Relaxed surfaces of Er3Cu4Si4 (Immm)

Miller indices refer to the conventional cell with roughly a = 4.1 Å, b = 6.5 Å, c = 13.5 Å. A slab's termination, or an adsorbate's site, needn't be the most stable one. Unless it was free, the lattice is the bulk crystal's, which may come from another functional.

A (121) slab with C added as an adsorbate (1 C, 12 Cu, 9 Er and 12 Si atoms), relaxed in RPBE with the first 17 atoms held:
34
Lattice="7.8914 0 0 -2.9664 9.368 0 0 0 21.7994" pbc="T T F"
Cu 1.744 8.378 6.641
Si 1.394 2.588 6.719
Si 5.266 1.291 6.802
Er 0.741 5.39 6.941
Cu -0.921 2.922 7.049
Er 7.825 0.018 7.172
Cu 5.76 6.278 7.212
Si 3.394 6.751 7.236
Cu 2.959 0.91 7.299
Er 3.95 3.799 7.3
Si -0.472 7.927 7.688
Si 6.417 4.478 8.828
Cu 5.773 2.055 9.136
Si 2.562 5.629 9.245
Er 1.963 8.573 9.384
Er 1.086 3.089 9.65
Cu 0.18 6.141 9.685
Cu 1.969 0.089 9.561
Er 5.182 6.985 9.904
Si 7.483 0.547 10.076
Cu 4.285 4.137 10.172
Si 3.632 1.784 10.388
Si -0.231 7.524 11.645
Cu -0.715 5.197 12.039
Er 6.063 2.258 12.097
Er 2.299 6.072 12.099
Si 3.82 8.707 12.077
C 3.867 1.438 12.282
Cu 1.501 8.98 12.348
Er 1.605 0.742 12.378
Cu 3.16 3.293 12.438
Si 4.876 4.888 12.48
Si 0.824 3.526 12.617
Cu 5.471 7.124 12.656

A (121) slab with C added as an adsorbate (1 C, 12 Cu, 9 Er and 12 Si atoms), relaxed in RPBE with the first 17 atoms held:
34
Lattice="7.8914 0 0 -2.9664 9.368 0 0 0 21.7994" pbc="T T F"
Cu 1.744 8.378 6.641
Si 1.394 2.588 6.719
Si 5.266 1.291 6.802
Er 0.741 5.39 6.941
Cu -0.921 2.922 7.049
Er 7.825 0.018 7.172
Cu 5.76 6.278 7.212
Si 3.394 6.751 7.236
Cu 2.959 0.91 7.299
Er 3.95 3.799 7.3
Si -0.472 7.927 7.688
Si 6.417 4.478 8.828
Cu 5.773 2.055 9.136
Si 2.562 5.629 9.245
Er 1.963 8.573 9.384
Er 1.086 3.089 9.65
Cu 0.18 6.141 9.685
Cu 1.969 0.064 9.61
Er 5.092 6.983 10.022
Si 7.495 0.51 10.095
Cu 4.319 4.109 10.152
Si 3.638 1.718 10.514
Si -0.217 7.771 11.376
Cu -0.861 5.08 11.695
Er 6.092 2.359 12.032
Er 2.012 6.138 12.116
Cu 1.423 9.326 12.098
Si 3.715 8.688 12.229
Cu 3.07 3.361 12.267
Er 1.461 0.799 12.365
Si 4.73 5.112 12.461
C 4.164 6.898 12.542
Si 0.725 3.525 12.592
Cu -1.82 7.179 12.885

A (121) slab (12 Cu, 9 Er and 12 Si atoms), relaxed in RPBE with the first 17 atoms held:
33
Lattice="7.8914 0 0 -2.9664 9.368 0 0 0 21.7994" pbc="T T F"
Cu 1.744 8.378 6.641
Si 1.394 2.588 6.719
Si 5.266 1.291 6.802
Er 0.741 5.39 6.941
Cu -0.921 2.922 7.049
Er 7.825 0.018 7.172
Cu 5.76 6.278 7.212
Si 3.394 6.751 7.236
Cu 2.959 0.91 7.299
Er 3.95 3.799 7.3
Si -0.472 7.927 7.688
Si 6.417 4.478 8.828
Cu 5.773 2.055 9.136
Si 2.562 5.629 9.245
Er 1.963 8.573 9.384
Er 1.086 3.089 9.65
Cu 0.18 6.141 9.685
Cu 1.993 0.034 9.617
Er 5.134 6.972 9.916
Si 7.503 0.548 10.056
Cu 4.293 4.123 10.164
Si 3.648 1.7 10.468
Si -0.324 7.617 11.613
Er 6.112 2.376 12.001
Cu -0.786 5.269 12.002
Er 2.239 6.162 12.125
Si 3.7 8.794 12.061
Cu 1.333 9.266 12.087
Cu 3.092 3.254 12.247
Er 1.429 0.785 12.363
Si 4.798 4.884 12.501
Si 0.778 3.588 12.576
Cu 5.35 7.166 12.661
